Relaxed structures from a DFT study of CoSi2 (Fm-3m); fluorite-type structure, in biaxial tension in (100)

They can include metastable forms, forms that only their symmetry keeps from distorting, and reference structures, such as a clean host or a free molecule. Many lattices were held, and may come from another functional.

The crystal (CoSi2), relaxed in r2SCAN with its biaxial tensile strain held at 0.8% and its other strains free:
{"group": "I4/mmm", "cell": {"a": 3.787, "c": 5.262}, "sites": [["Co", "2a", 0, 0, 0], ["Si", "4d", 0, 0.5, 0.25]]}

The crystal (CoSi2), relaxed in r2SCAN with its biaxial tensile strain held at 2% and its other strains free:
{"group": "I4/mmm", "cell": {"a": 3.832, "c": 5.195}, "sites": [["Co", "2a", 0, 0, 0], ["Si", "4d", 0, 0.5, 0.25]]}

The crystal (CoSi2), relaxed in r2SCAN with its biaxial tensile strain held at 4% and its other strains free:
{"group": "I4/mmm", "cell": {"a": 3.907, "c": 5.099}, "sites": [["Co", "2a", 0, 0, 0], ["Si", "4d", 0, 0.5, 0.25]]}

The crystal (CoSi2), relaxed in r2SCAN with its biaxial tensile strain held at 6% and its other strains free:
{"group": "I4/mmm", "cell": {"a": 3.982, "c": 5.02}, "sites": [["Co", "2a", 0, 0, 0], ["Si", "4d", 0, 0.5, 0.25]]}

The crystal (CoSi2), relaxed in r2SCAN with its biaxial tensile strain held at 8% and its other strains free:
{"group": "I4/mmm", "cell": {"a": 4.057, "c": 4.957}, "sites": [["Co", "2a", 0, 0, 0], ["Si", "4d", 0, 0.5, 0.25]]}

The crystal (CoSi2), relaxed in r2SCAN with its biaxial tensile strain held at 10% and its other strains free:
{"group": "I4/mmm", "cell": {"a": 4.132, "c": 4.903}, "sites": [["Co", "2a", 0, 0, 0], ["Si", "4d", 0, 0.5, 0.25]]}

The crystal (CoSi2), relaxed in r2SCAN with its biaxial tensile strain held at 12% and its other strains free:
{"group": "I4/mmm", "cell": {"a": 4.207, "c": 4.858}, "sites": [["Co", "2a", 0, 0, 0], ["Si", "4d", 0, 0.5, 0.25]]}

The crystal (CoSi2), relaxed in r2SCAN with its biaxial tensile strain held at 14% and its other strains free:
{"group": "I4/mmm", "cell": {"a": 4.283, "c": 4.822}, "sites": [["Co", "2a", 0, 0, 0], ["Si", "4d", 0, 0.5, 0.25]]}

The crystal (CoSi2), relaxed in r2SCAN with its biaxial tensile strain held at 16% and its other strains free:
{"group": "I4/mmm", "cell": {"a": 4.358, "c": 4.791}, "sites": [["Co", "2a", 0, 0, 0], ["Si", "4d", 0, 0.5, 0.25]]}

The crystal (CoSi2), relaxed in r2SCAN with its biaxial tensile strain held at 18% and its other strains free:
{"group": "I4/mmm", "cell": {"a": 4.433, "c": 4.761}, "sites": [["Co", "2a", 0, 0, 0], ["Si", "4d", 0, 0.5, 0.25]]}

The crystal (CoSi2), relaxed in r2SCAN with its biaxial tensile strain held at 20% and its other strains free:
{"group": "I4/mmm", "cell": {"a": 4.508, "c": 4.735}, "sites": [["Co", "2a", 0, 0, 0], ["Si", "4d", 0, 0.5, 0.25]]}

The crystal (CoSi2), relaxed in r2SCAN with its biaxial tensile strain held at 22% and its other strains free:
{"group": "I4/mmm", "cell": {"a": 4.583, "c": 4.716}, "sites": [["Co", "2a", 0, 0, 0], ["Si", "4d", 0, 0.5, 0.25]]}

The crystal (CoSi2), relaxed in r2SCAN with its biaxial tensile strain held at 26% and its other strains free:
{"group": "I4/mmm", "cell": {"a": 4.733, "c": 4.674}, "sites": [["Co", "2a", 0, 0, 0], ["Si", "4d", 0, 0.5, 0.25]]}

The crystal (CoSi2), relaxed in r2SCAN with its biaxial tensile strain held at 28% and its other strains free:
{"group": "I4/mmm", "cell": {"a": 4.809, "c": 4.649}, "sites": [["Co", "2a", 0, 0, 0], ["Si", "4d", 0, 0.5, 0.25]]}

The crystal (CoSi2), relaxed in r2SCAN with its biaxial tensile strain held at 30% and its other strains free:
{"group": "I4/mmm", "cell": {"a": 4.884, "c": 4.627}, "sites": [["Co", "2a", 0, 0, 0], ["Si", "4d", 0, 0.5, 0.25]]}

The crystal (CoSi2), relaxed in r2SCAN with its biaxial tensile strain held at 24% and its other strains free:
{"group": "I4/mmm", "cell": {"a": 4.658, "c": 4.693}, "sites": [["Co", "2a", 0, 0, 0], ["Si", "4d", 0, 0.5, 0.25]]}

The crystal (CoSi2), relaxed in PBEsol with its biaxial tensile strain held at 0.8% and its other strains free:
{"group": "I4/mmm", "cell": {"a": 3.788, "c": 5.265}, "sites": [["Co", "2a", 0, 0, 0], ["Si", "4d", 0, 0.5, 0.25]]}

The crystal (CoSi2), relaxed in PBEsol with its biaxial tensile strain held at 2% and its other strains free:
{"group": "I4/mmm", "cell": {"a": 3.833, "c": 5.196}, "sites": [["Co", "2a", 0, 0, 0], ["Si", "4d", 0, 0.5, 0.25]]}

The crystal (CoSi2), relaxed in PBEsol with its biaxial tensile strain held at 4% and its other strains free:
{"group": "I4/mmm", "cell": {"a": 3.908, "c": 5.099}, "sites": [["Co", "2a", 0, 0, 0], ["Si", "4d", 0, 0.5, 0.25]]}

The crystal (CoSi2), relaxed in PBEsol with its biaxial tensile strain held at 6% and its other strains free:
{"group": "I4/mmm", "cell": {"a": 3.984, "c": 5.021}, "sites": [["Co", "2a", 0, 0, 0], ["Si", "4d", 0, 0.5, 0.25]]}

The crystal (CoSi2), relaxed in PBEsol with its biaxial tensile strain held at 8% and its other strains free:
{"group": "I4/mmm", "cell": {"a": 4.059, "c": 4.955}, "sites": [["Co", "2a", 0, 0, 0], ["Si", "4d", 0, 0.5, 0.25]]}

The crystal (CoSi2), relaxed in PBEsol with its biaxial tensile strain held at 10% and its other strains free:
{"group": "I4/mmm", "cell": {"a": 4.134, "c": 4.9}, "sites": [["Co", "2a", 0, 0, 0], ["Si", "4d", 0, 0.5, 0.25]]}

The crystal (CoSi2), relaxed in PBEsol with its biaxial tensile strain held at 12% and its other strains free:
{"group": "I4/mmm", "cell": {"a": 4.209, "c": 4.855}, "sites": [["Co", "2a", 0, 0, 0], ["Si", "4d", 0, 0.5, 0.25]]}

The crystal (CoSi2), relaxed in PBEsol with its biaxial tensile strain held at 14% and its other strains free:
{"group": "I4/mmm", "cell": {"a": 4.284, "c": 4.822}, "sites": [["Co", "2a", 0, 0, 0], ["Si", "4d", 0, 0.5, 0.25]]}

The crystal (CoSi2), relaxed in PBEsol with its biaxial tensile strain held at 16% and its other strains free:
{"group": "I4/mmm", "cell": {"a": 4.359, "c": 4.794}, "sites": [["Co", "2a", 0, 0, 0], ["Si", "4d", 0, 0.5, 0.25]]}

The crystal (CoSi2), relaxed in PBEsol with its biaxial tensile strain held at 18% and its other strains free:
{"group": "I4/mmm", "cell": {"a": 4.435, "c": 4.77}, "sites": [["Co", "2a", 0, 0, 0], ["Si", "4d", 0, 0.5, 0.25]]}

The crystal (CoSi2), relaxed in PBEsol with its biaxial tensile strain held at 20% and its other strains free:
{"group": "I4/mmm", "cell": {"a": 4.51, "c": 4.745}, "sites": [["Co", "2a", 0, 0, 0], ["Si", "4d", 0, 0.5, 0.25]]}

The crystal (CoSi2), relaxed in PBEsol with its biaxial tensile strain held at 22% and its other strains free:
{"group": "I4/mmm", "cell": {"a": 4.585, "c": 4.722}, "sites": [["Co", "2a", 0, 0, 0], ["Si", "4d", 0, 0.5, 0.25]]}

The crystal (CoSi2), relaxed in PBEsol with its biaxial tensile strain held at 26% and its other strains free:
{"group": "I4/mmm", "cell": {"a": 4.735, "c": 4.677}, "sites": [["Co", "2a", 0, 0, 0], ["Si", "4d", 0, 0.5, 0.25]]}

The crystal (CoSi2), relaxed in PBEsol with its biaxial tensile strain held at 28% and its other strains free:
{"group": "I4/mmm", "cell": {"a": 4.81, "c": 4.654}, "sites": [["Co", "2a", 0, 0, 0], ["Si", "4d", 0, 0.5, 0.25]]}

The crystal (CoSi2), relaxed in PBEsol with its biaxial tensile strain held at 30% and its other strains free:
{"group": "I4/mmm", "cell": {"a": 4.886, "c": 4.639}, "sites": [["Co", "2a", 0, 0, 0], ["Si", "4d", 0, 0.5, 0.25]]}

The crystal (CoSi2), relaxed in PBEsol with its biaxial tensile strain held at 24% and its other strains free:
{"group": "I4/mmm", "cell": {"a": 4.66, "c": 4.699}, "sites": [["Co", "2a", 0, 0, 0], ["Si", "4d", 0, 0.5, 0.25]]}

The crystal (CoSi2), relaxed in RPBE with its biaxial tensile strain held at 0.8% and its other strains free:
{"group": "I4/mmm", "cell": {"a": 3.839, "c": 5.333}, "sites": [["Co", "2a", 0, 0, 0], ["Si", "4d", 0, 0.5, 0.25]]}

The crystal (CoSi2), relaxed in RPBE with its biaxial tensile strain held at 2% and its other strains free:
{"group": "I4/mmm", "cell": {"a": 3.885, "c": 5.262}, "sites": [["Co", "2a", 0, 0, 0], ["Si", "4d", 0, 0.5, 0.25]]}

The crystal (CoSi2), relaxed in RPBE with its biaxial tensile strain held at 4% and its other strains free:
{"group": "I4/mmm", "cell": {"a": 3.961, "c": 5.162}, "sites": [["Co", "2a", 0, 0, 0], ["Si", "4d", 0, 0.5, 0.25]]}

The crystal (CoSi2), relaxed in RPBE with its biaxial tensile strain held at 6% and its other strains free:
{"group": "I4/mmm", "cell": {"a": 4.037, "c": 5.079}, "sites": [["Co", "2a", 0, 0, 0], ["Si", "4d", 0, 0.5, 0.25]]}

The crystal (CoSi2), relaxed in RPBE with its biaxial tensile strain held at 8% and its other strains free:
{"group": "I4/mmm", "cell": {"a": 4.113, "c": 5.013}, "sites": [["Co", "2a", 0, 0, 0], ["Si", "4d", 0, 0.5, 0.25]]}

The crystal (CoSi2), relaxed in RPBE with its biaxial tensile strain held at 10% and its other strains free:
{"group": "I4/mmm", "cell": {"a": 4.189, "c": 4.962}, "sites": [["Co", "2a", 0, 0, 0], ["Si", "4d", 0, 0.5, 0.25]]}

The crystal (CoSi2), relaxed in RPBE with its biaxial tensile strain held at 12% and its other strains free:
{"group": "I4/mmm", "cell": {"a": 4.265, "c": 4.919}, "sites": [["Co", "2a", 0, 0, 0], ["Si", "4d", 0, 0.5, 0.25]]}

The crystal (CoSi2), relaxed in RPBE with its biaxial tensile strain held at 14% and its other strains free:
{"group": "I4/mmm", "cell": {"a": 4.342, "c": 4.885}, "sites": [["Co", "2a", 0, 0, 0], ["Si", "4d", 0, 0.5, 0.25]]}

The crystal (CoSi2), relaxed in RPBE with its biaxial tensile strain held at 16% and its other strains free:
{"group": "I4/mmm", "cell": {"a": 4.418, "c": 4.856}, "sites": [["Co", "2a", 0, 0, 0], ["Si", "4d", 0, 0.5, 0.25]]}

The crystal (CoSi2), relaxed in RPBE with its biaxial tensile strain held at 18% and its other strains free:
{"group": "I4/mmm", "cell": {"a": 4.494, "c": 4.83}, "sites": [["Co", "2a", 0, 0, 0], ["Si", "4d", 0, 0.5, 0.25]]}

The crystal (CoSi2), relaxed in RPBE with its biaxial tensile strain held at 20% and its other strains free:
{"group": "I4/mmm", "cell": {"a": 4.57, "c": 4.803}, "sites": [["Co", "2a", 0, 0, 0], ["Si", "4d", 0, 0.5, 0.25]]}

The crystal (CoSi2), relaxed in RPBE with its biaxial tensile strain held at 22% and its other strains free:
{"group": "I4/mmm", "cell": {"a": 4.646, "c": 4.783}, "sites": [["Co", "2a", 0, 0, 0], ["Si", "4d", 0, 0.5, 0.25]]}

The crystal (CoSi2), relaxed in RPBE with its biaxial tensile strain held at 26% and its other strains free:
{"group": "I4/mmm", "cell": {"a": 4.799, "c": 4.741}, "sites": [["Co", "2a", 0, 0, 0], ["Si", "4d", 0, 0.5, 0.25]]}

The crystal (CoSi2), relaxed in RPBE with its biaxial tensile strain held at 28% and its other strains free:
{"group": "I4/mmm", "cell": {"a": 4.875, "c": 4.715}, "sites": [["Co", "2a", 0, 0, 0], ["Si", "4d", 0, 0.5, 0.25]]}

The crystal (CoSi2), relaxed in RPBE with its biaxial tensile strain held at 30% and its other strains free:
{"group": "I4/mmm", "cell": {"a": 4.951, "c": 4.696}, "sites": [["Co", "2a", 0, 0, 0], ["Si", "4d", 0, 0.5, 0.25]]}

The crystal (CoSi2), relaxed in RPBE with its biaxial tensile strain held at 24% and its other strains free:
{"group": "I4/mmm", "cell": {"a": 4.722, "c": 4.759}, "sites": [["Co", "2a", 0, 0, 0], ["Si", "4d", 0, 0.5, 0.25]]}
